Relaxed crystal structures

SnSi2Se4S2 (Ibam), relaxed in r2SCAN:
{"group": "Ibam", "cell": {"a": 9.763, "b": 6.382, "c": 18.198}, "sites": [["Sn", "4a", 0, 0, 0.25], ["Si", "8h", 0, 0, 0.0769], ["S", "8j", 0.118, 0.1783, 0], ["Se", "16k", 0.8741, 0.2115, 0.1531]]}

Cs2SnSe3 (C2/m), relaxed in r2SCAN:
{"group": "C2/m", "cell": {"a": 14.883, "b": 7.579, "c": 10.677, "beta": 124.84}, "sites": [["Cs", "4i", 0.1904, 0, 0.8165], ["Cs", "4i", 0.5843, 0, 0.3659], ["Sn", "4i", 0.1211, 0, 0.1876], ["Se", "4i", 0.3021, 0, 0.2271], ["Se", "4i", 0.1137, 0, 0.4133], ["Se", "4g", 0, 0.2542, 0]]}

SnGe2Se6 (I-42d), relaxed in r2SCAN:
{"group": "I-42d", "cell": {"a": 6.032, "c": 29.472}, "sites": [["Sn", "4a", 0, 0, 0], ["Ge", "8c", 0, 0, 0.3355], ["Se", "8d", 0.263, 0.25, 0.125], ["Se", "16e", 0.2679, 0.7558, 0.0446]]}

SiSe (Pnma), no spin, relaxed in r2SCAN:
{"group": "Pnma", "cell": {"a": 10.844, "b": 3.554, "c": 4.805}, "sites": [["Si", "4c", 0.1266, 0.25, 0.0711], ["Se", "4c", 0.8469, 0.25, 0.587]]}

Cs4SnSe4 (P-43m), relaxed in r2SCAN:
{"group": "P-43m", "cell": {"a": 7.269}, "sites": [["Sn", "1a", 0, 0, 0], ["Se", "4e", 0.2025, 0.2025, 0.2025], ["Cs", "4e", 0.7113, 0.7113, 0.7113]]}

Cs4SnTe3Se (Pnma), relaxed in r2SCAN:
{"group": "Pnma", "cell": {"a": 16.828, "b": 11.371, "c": 9.668}, "sites": [["Cs", "4a", 0, 0, 0], ["Cs", "4c", 0.0894, 0.25, 0.4656], ["Cs", "8d", 0.2278, 0.5499, 0.3383], ["Sn", "4c", 0.3353, 0.25, 0.2275], ["Se", "4c", 0.1946, 0.25, 0.1274], ["Te", "4c", 0.3266, 0.25, 0.5167], ["Te", "8d", 0.0828, 0.5534, 0.6414]]}

Cs4SnTe2Se2 (Pnma), relaxed in r2SCAN:
{"group": "Pnma", "cell": {"a": 16.01, "b": 11.257, "c": 9.488}, "sites": [["Cs", "4a", 0, 0, 0], ["Cs", "4c", 0.0704, 0.25, 0.508], ["Cs", "8d", 0.22, 0.5431, 0.3424], ["Sn", "4c", 0.3387, 0.25, 0.2295], ["Te", "4c", 0.1751, 0.25, 0.124], ["Te", "4c", 0.3246, 0.25, 0.5229], ["Se", "8d", 0.0874, 0.563, 0.6513]]}

Cs4SnSe4 (P-43n), no spin, relaxed in r2SCAN:
{"group": "P-43n", "cell": {"a": 14.633}, "sites": [["Sn", "2a", 0, 0, 0], ["Sn", "6c", 0.25, 0.5, 0], ["Se", "8e", 0.1, 0.1, 0.1], ["Se", "24i", 0.0969, 0.3449, 0.3916], ["Cs", "8e", 0.3481, 0.3481, 0.3481], ["Cs", "24i", 0.1358, 0.0859, 0.3487]]}

SnSiSe4 (I-4), relaxed in r2SCAN:
{"group": "I-4", "cell": {"a": 6.058, "c": 9.673}, "sites": [["Sn", "2a", 0, 0, 0], ["Si", "2c", 0, 0.5, 0.25], ["Se", "8g", 0.2384, 0.2792, 0.1319]]}

K2SnSe3 (Pnma), relaxed in r2SCAN:
{"group": "Pnma", "cell": {"a": 12.976, "b": 4.19, "c": 14.402}, "sites": [["K", "4c", 0.1592, 0.25, 0.4828], ["K", "4c", 0.5158, 0.25, 0.6688], ["Sn", "4c", 0.2557, 0.25, 0.1886], ["Se", "4c", 0.1396, 0.25, 0.0537], ["Se", "4c", 0.4411, 0.25, 0.1501], ["Se", "4c", 0.2837, 0.25, 0.7973]]}

Cs4SnSe4 (Pnma), relaxed in r2SCAN:
{"group": "Pnma", "cell": {"a": 15.668, "b": 10.851, "c": 9.266}, "sites": [["Cs", "4a", 0, 0, 0], ["Cs", "4c", 0.081, 0.25, 0.4889], ["Cs", "8d", 0.2176, 0.5524, 0.329], ["Sn", "4c", 0.336, 0.25, 0.2315], ["Se", "4c", 0.1849, 0.25, 0.1237], ["Se", "4c", 0.3238, 0.25, 0.5072], ["Se", "8d", 0.0869, 0.5577, 0.649]]}
